Relaxed structures: P21/m Ta2Se3(10-1) on P-6m2 TaN(10-10)

3 cells of Ta2Se3(10-1) on 12 of TaN(10-10), with [111] along [2-429]; the film is strained by +2.7% and −2.9% in the plane and +0.3% along its normal. The learned potential PET-MAD placed the film on the substrate, for up to three pairs of terminations. DFT then relaxed up to 6 Å on each side of the interface, with the rest of the substrate held and the rest of the film rigid, and the same atoms of each slab alone.

The interface (60 N, 36 Se and 84 Ta atoms), relaxed in r2SCAN+rVV10:
180
Lattice="8.6423 5.861 0 -8.6423 5.861 0 0 0 38.4" pbc="T T F"
Ta 0.001 0.002 7.683
Ta -2.88 2.932 7.683
Ta 0.001 2.932 7.683
Ta 2.881 2.932 7.683
Ta -5.761 5.863 7.683
Ta -2.88 5.863 7.683
Ta 0.001 5.863 7.683
Ta 2.881 5.863 7.683
Ta 5.762 5.863 7.683
Ta -2.88 8.793 7.683
Ta 0.001 8.793 7.683
Ta 2.881 8.793 7.683
N -1.442 1.467 8.518
N 1.439 1.467 8.518
N -4.323 4.397 8.518
N -1.442 4.397 8.518
N 1.439 4.397 8.518
N 4.32 4.397 8.518
N -4.323 7.328 8.518
N -1.442 7.328 8.518
N 1.439 7.328 8.518
N 4.32 7.328 8.518
N -1.442 10.258 8.518
N 1.439 10.258 8.518
Ta 0.002 1.466 10.201
Ta -5.76 4.396 10.201
Ta -2.879 4.396 10.201
Ta 0.002 4.396 10.201
Ta 2.883 4.396 10.201
Ta 5.763 4.396 10.201
Ta -5.76 7.327 10.201
Ta -2.879 7.327 10.201
Ta 0.002 7.327 10.201
Ta 2.883 7.327 10.201
Ta 5.764 7.327 10.201
Ta 0.002 10.257 10.201
N -1.443 2.929 11.052
N 1.438 2.929 11.052
N 4.319 2.929 11.052
N -7.205 5.86 11.052
N -4.324 5.86 11.052
N -1.443 5.86 11.052
N 1.438 5.86 11.052
N 4.319 5.86 11.052
N 7.199 5.86 11.052
N -1.443 8.79 11.052
N 1.438 8.79 11.052
N 4.319 8.79 11.052
Ta 0 0 12.735
Ta -2.881 2.93 12.735
Ta 0 2.93 12.735
Ta 2.881 2.93 12.735
Ta -5.761 5.861 12.735
Ta -2.881 5.861 12.735
Ta 0 5.861 12.735
Ta 2.881 5.861 12.735
Ta 5.761 5.861 12.735
Ta -2.881 8.791 12.735
Ta 0 8.791 12.735
Ta 2.881 8.791 12.735
N -1.44 1.465 13.581
N 1.44 1.465 13.581
N -4.321 4.396 13.581
N -1.44 4.396 13.581
N 1.44 4.396 13.581
N 4.321 4.396 13.581
N -4.321 7.326 13.581
N -1.44 7.326 13.581
N 1.44 7.326 13.581
N 4.321 7.326 13.581
N -1.44 10.257 13.581
N 1.44 10.257 13.581
Ta 0 1.466 15.285
Ta -5.761 4.397 15.282
Ta -2.88 4.396 15.282
Ta 0 4.395 15.286
Ta 2.88 4.394 15.283
Ta 5.761 4.395 15.281
Ta -5.762 7.327 15.285
Ta -2.881 7.325 15.283
Ta 0 7.325 15.282
Ta 2.881 7.326 15.28
Ta 5.762 7.327 15.281
Ta 0 10.257 15.281
N -4.321 2.93 16.116
N -1.44 2.93 16.122
N 1.439 2.931 16.124
N 4.321 2.93 16.123
N -7.203 5.862 16.122
N -4.322 5.862 16.12
N -1.439 5.861 16.12
N 1.44 5.86 16.12
N 4.321 5.861 16.116
N 7.202 5.861 16.118
N -1.441 8.791 16.117
N 1.441 8.792 16.117
Ta -0.001 0.003 17.87
Ta -2.883 2.929 17.866
Ta 0 2.931 17.893
Ta 2.881 2.93 17.877
Ta -5.763 5.861 17.88
Ta -2.88 5.862 17.871
Ta 0.001 5.857 17.883
Ta 2.881 5.863 17.86
Ta 5.762 5.86 17.861
Ta -2.879 8.79 17.871
Ta 0.001 8.793 17.858
Ta 2.88 8.794 17.865
N -1.454 1.456 18.477
N 1.436 1.466 18.474
N -4.333 4.393 18.463
N -1.446 4.397 18.463
N 1.447 4.399 18.474
N 4.339 4.401 18.475
N -4.322 7.325 18.48
N -1.431 7.326 18.47
N 1.454 7.333 18.479
N 4.312 7.325 18.477
N -1.442 10.252 18.48
N 1.431 10.256 18.482
Se -0.215 2.782 21.268
Se -3.009 4.649 21.286
Se 0.239 6.199 21.342
Se 3.085 4.188 21.446
Se -2.606 8.15 21.386
Se -6.029 6.582 21.529
Se 5.213 7.205 21.715
Se 2.393 9.16 21.698
Se -0.578 11.125 21.685
Ta 5.589 4.742 22.224
Ta 2.752 6.681 22.207
Ta -0.078 8.678 22.211
Ta 0.824 4.257 23.045
Ta -1.925 6.15 23.01
Ta -4.658 8.038 23.04
Ta -4.686 5.063 23.105
Ta 0.588 1.312 23.174
Ta -1.941 3.141 23.176
Ta 4.782 6.527 24.226
Ta 1.93 8.52 24.217
Ta -0.951 10.471 24.229
Se 5.207 4.052 24.64
Se 2.295 6.023 24.626
Se -0.543 7.983 24.61
Se 2.044 2.721 24.692
Se -3.65 6.611 24.836
Se -0.858 4.722 24.854
Se -7.073 5.19 24.932
Se -1.328 1.277 25.001
Se -4.169 3.231 24.957
Se 4.691 6.462 27.305
Se 1.81 8.416 27.305
Se -1.071 10.37 27.305
Se 4.258 3.076 27.437
Se 1.378 5.03 27.437
Se -1.503 6.984 27.437
Se 1.131 1.774 27.612
Se -1.749 3.728 27.612
Se -4.63 5.681 27.612
Ta -1.375 1.202 27.96
Ta -4.256 3.155 27.96
Ta -7.137 5.109 27.96
Ta 5.425 4.574 29.106
Ta 2.544 6.528 29.106
Ta -0.336 8.482 29.106
Ta 2.503 3.598 29.204
Ta -0.378 5.551 29.204
Ta -3.259 7.505 29.204
Ta 0.671 1.082 29.975
Ta -2.21 3.036 29.975
Ta -5.09 4.989 29.975
Se 6.854 6.442 30.517
Se 3.973 8.395 30.517
Se 1.092 10.349 30.517
Se 0.285 3.529 30.817
Se -2.596 5.483 30.817
Se -5.477 7.436 30.817
Se 3.666 5.079 30.915
Se 0.785 7.032 30.915
Se -2.096 8.986 30.915

The strained slab of P21/m Ta2Se3(10-1) alone (36 Se and 24 Ta atoms), relaxed in r2SCAN+rVV10:
60
Lattice="8.6423 5.861 0 -8.6423 5.861 0 0 0 23.04" pbc="T T F"
Se -5.803 6.623 6.632
Se -3.04 4.749 6.661
Se -2.535 8.203 6.73
Se 3.256 4.28 6.754
Se 0.32 6.194 6.819
Se -0.193 2.718 6.931
Se 5.262 7.235 7.12
Se 2.408 9.18 7.149
Se -0.408 11.13 7.131
Ta 5.763 4.791 7.659
Ta 2.788 6.719 7.662
Ta -0.053 8.655 7.661
Ta 1.225 4.15 8.433
Ta -2.018 6.248 8.443
Ta -4.742 8.13 8.39
Ta 1.179 1.183 8.478
Ta -2.227 3.304 8.585
Ta -4.759 5.149 8.574
Ta 4.88 6.587 9.664
Ta 1.96 8.504 9.662
Ta -0.883 10.5 9.658
Se 5.283 4.098 10.047
Se -0.753 4.718 10.065
Se 2.392 6.023 10.069
Se -0.53 7.999 10.065
Se 2.191 2.716 10.24
Se -1.24 1.322 10.348
Se -3.673 6.717 10.262
Se -4.14 3.269 10.405
Se -6.974 5.226 10.358
Se 4.755 6.497 12.717
Se 1.874 8.45 12.717
Se -1.007 10.404 12.717
Se 4.322 3.111 12.848
Se 1.441 5.064 12.848
Se -1.44 7.018 12.848
Se 1.195 1.808 13.023
Se -1.686 3.762 13.023
Se -4.566 5.716 13.023
Ta -1.312 1.236 13.371
Ta -4.192 3.189 13.371
Ta -7.073 5.143 13.371
Ta 5.489 4.609 14.517
Ta 2.608 6.562 14.517
Ta -0.273 8.516 14.517
Ta 2.566 3.632 14.615
Ta -0.314 5.586 14.615
Ta -3.195 7.539 14.615
Ta 0.735 1.116 15.386
Ta -2.146 3.07 15.386
Ta -5.027 5.024 15.386
Se 6.917 6.476 15.929
Se 4.036 8.43 15.929
Se 1.156 10.383 15.929
Se 0.349 3.563 16.228
Se -2.532 5.517 16.228
Se -5.413 7.471 16.228
Se 3.729 5.113 16.326
Se 0.848 7.066 16.326
Se -2.032 9.02 16.326
